Relaxed structures: Fm-3m Pt(110) on Pm-3m NdHg(110)

2 cells of Pt(110) on 1 of NdHg(110), with [001] along [001]; the film is strained by −3.4% and −3.4% in the plane and +6.7% along its normal. The learned potential PET-MAD placed the film on the substrate, for up to three pairs of terminations. DFT then relaxed up to 6 Å on each side of the interface, with the rest of the substrate held and the rest of the film rigid, and the same atoms of each slab alone.

The interface (Hg5Nd5Pt18), relaxed in r2SCAN+rVV10:
28
Lattice="3.8 0 0 0 5.3741 0 0 0 38.4" pbc="T T F"
Nd 3.796 5.356 6.562
Hg 1.896 2.67 6.807
Hg 1.909 5.372 9.258
Nd 0.001 2.682 9.543
Nd 0 0 12.267
Hg 1.9 2.687 12.267
Nd 3.795 2.668 14.954
Hg 1.897 5.353 15.015
Hg 1.894 2.537 17.47
Nd 3.793 5.226 18.125
Pt 1.893 1.192 19.893
Pt 1.893 3.857 19.897
Pt 3.793 5.208 21.32
Pt 3.792 2.521 21.367
Pt 1.892 1.172 22.832
Pt 1.892 3.865 22.832
Pt 3.792 2.517 24.324
Pt 3.792 5.204 24.313
Pt 1.892 1.173 25.804
Pt 1.892 3.86 25.804
Pt 3.791 2.516 27.284
Pt 3.791 5.203 27.284
Pt 1.89 1.172 28.784
Pt 1.89 3.859 28.784
Pt 3.793 2.513 30.312
Pt 3.793 5.2 30.312
Pt 1.894 1.168 31.65
Pt 1.894 3.855 31.65

The strained slab of Fm-3m Pt(110) alone (Pt18), relaxed in r2SCAN+rVV10:
18
Lattice="3.8 0 0 0 5.3741 0 0 0 25.6" pbc="T T F"
Pt 1.893 1.145 6.995
Pt 1.893 3.832 6.995
Pt 3.793 2.489 8.332
Pt 3.793 5.176 8.332
Pt 1.892 1.147 9.852
Pt 1.892 3.834 9.852
Pt 3.792 2.491 11.326
Pt 3.792 5.178 11.326
Pt 1.892 1.149 12.802
Pt 1.892 3.836 12.802
Pt 3.791 2.491 14.281
Pt 3.791 5.179 14.281
Pt 1.891 1.147 15.782
Pt 1.891 3.834 15.782
Pt 3.793 2.488 17.309
Pt 3.793 5.175 17.309
Pt 1.894 1.143 18.647
Pt 1.894 3.83 18.647
